Relaxed structures from a DFT study of cleavage through a sheet of Ge on Al sites in the (111) plane of Al (Fm-3m); 3.63 Ge per nm² or 1 per 4 primitive cells of the plane, neutral cell, cut between atomic planes 2.30 Å apart

They can include metastable forms, forms that only their symmetry keeps from distorting, and reference structures, such as a clean host or a free molecule. Many lattices were held, and may come from another functional. Learned potentials proposed many of the starting structures, and made any amorphous part.

A slab (27 Al and 1 Ge atoms), relaxed in r2SCAN with the first 4 atoms held:
28
Lattice="5.6401 0 0 2.82 4.8844 0 0 0 26.3" pbc="T T F"
Al 1.407 0.81 13.158
Al 4.227 0.81 13.158
Al 2.817 3.252 13.158
Al 5.637 3.252 13.158
Al 1.407 0.81 6.202
Al 4.227 0.808 6.202
Al 2.815 3.254 6.202
Al 5.638 3.254 6.202
Al 2.816 1.624 8.529
Al 5.637 1.624 8.529
Al 4.227 4.067 8.529
Al 7.047 4.067 8.528
Al 4.227 2.438 10.837
Al 7.047 2.439 10.835
Al 5.637 4.88 10.835
Al 8.456 4.88 10.835
Al 2.817 1.625 15.474
Al 5.636 1.625 15.474
Al 4.227 4.066 15.474
Al 7.047 4.067 15.47
Al 4.227 2.438 17.767
Al 7.047 2.439 17.787
Al 5.637 4.88 17.787
Al 8.456 4.88 17.787
Al 4.227 0.811 20.103
Al 2.818 3.252 20.103
Al 5.636 3.252 20.103
Ge 1.407 0.81 20.152

A periodic cell of the crystal with a sheet of the guest (Al27Ge), relaxed in r2SCAN with its height free:
{"group": "R-3m", "cell": {"a": 5.64, "c": 48.351}, "sites": [["Al", "6c", 0, 0, 0.1429], ["Al", "6c", 0, 0, 0.2859], ["Al", "6c", 0, 0, 0.4285], ["Al", "9e", 0, 0.5, 0], ["Al", "18h", 0.0001, 0.5, 0.8571], ["Al", "18h", 0.0002, 0.5001, 0.4286], ["Al", "18h", 0.0013, 0.5006, 0.2854], ["Ge", "3a", 0, 0, 0]]}
